Relaxed crystal structures

La2NiSn4 (Amm2), relaxed in r2SCAN:
{"group": "Amm2", "cell": {"a": 4.517, "b": 4.551, "c": 17.961}, "sites": [["La", "2a", 0, 0, 0], ["La", "2b", 0.5, 0, 0.2123], ["Ni", "2a", 0, 0, 0.7956], ["Sn", "2a", 0, 0, 0.363], ["Sn", "2a", 0, 0, 0.6557], ["Sn", "2b", 0.5, 0, 0.5531], ["Sn", "2b", 0.5, 0, 0.8619]]}

LaNi4Sn2 (I4/mcm), relaxed in r2SCAN:
{"group": "I4/mcm", "cell": {"a": 7.71, "c": 7.884}, "sites": [["La", "4a", 0, 0, 0.25], ["Ni", "16l", 0.3658, 0.8658, 0.1616], ["Sn", "8h", 0.162, 0.662, 0]]}

LaNi3Sn2 (P6/mmm), relaxed in r2SCAN:
{"group": "P6/mmm", "cell": {"a": 5.704, "c": 3.946}, "sites": [["La", "1a", 0, 0, 0], ["Sn", "2c", "1/3", "2/3", 0], ["Ni", "3g", 0.5, 0, 0.5]]}

La2Ni11Sn6 (R-3m), relaxed in r2SCAN:
{"group": "R-3m", "cell": {"a": 9.223, "c": 12.602}, "sites": [["La", "6c", 0, 0, 0.3507], ["Ni", "6c", 0, 0, 0.0941], ["Ni", "9d", 0.5, 0, 0.5], ["Ni", "18f", 0.2785, 0, 0], ["Sn", "18h", 0.5172, 0.4828, 0.15]]}

LaNi2Sn2 (P21/m), relaxed in r2SCAN:
{"group": "P2_1/m", "cell": {"a": 4.508, "b": 4.453, "c": 10.119, "beta": 92.13}, "sites": [["La", "2e", 0.233, 0.25, 0.2398], ["Ni", "2e", 0.8106, 0.25, 0.0015], ["Sn", "2e", 0.29, 0.25, 0.8805], ["Sn", "2e", 0.7517, 0.25, 0.5003], ["Ni", "2e", 0.2624, 0.25, 0.6277]]}

LaNiSn3 (I4mm), relaxed in r2SCAN:
{"group": "I4mm", "cell": {"a": 4.777, "c": 10.546}, "sites": [["La", "2a", 0, 0, 0], ["Ni", "2a", 0, 0, 0.6784], ["Sn", "2a", 0, 0, 0.4434], ["Sn", "4b", 0, 0.5, 0.2611]]}

LaNi2Sn2 (I4/mmm), no spin, relaxed in r2SCAN:
{"group": "I4/mmm", "cell": {"a": 4.452, "c": 30.728}, "sites": [["La", "2a", 0, 0, 0], ["La", "4e", 0, 0, 0.3293], ["Ni", "4e", 0, 0, 0.4607], ["Ni", "4e", 0, 0, 0.1258], ["Ni", "4d", 0, 0.5, 0.25], ["Sn", "8g", 0, 0.5, 0.0839], ["Sn", "4e", 0, 0, 0.2086]]}

LaNi2Sn2 (I4/mmm), relaxed in r2SCAN:
{"group": "I4/mmm", "cell": {"a": 4.452, "c": 30.729}, "sites": [["La", "2a", 0, 0, 0], ["La", "4e", 0, 0, 0.3293], ["Ni", "4e", 0, 0, 0.4607], ["Ni", "4e", 0, 0, 0.1258], ["Ni", "4d", 0, 0.5, 0.25], ["Sn", "8g", 0, 0.5, 0.0839], ["Sn", "4e", 0, 0, 0.2086]]}
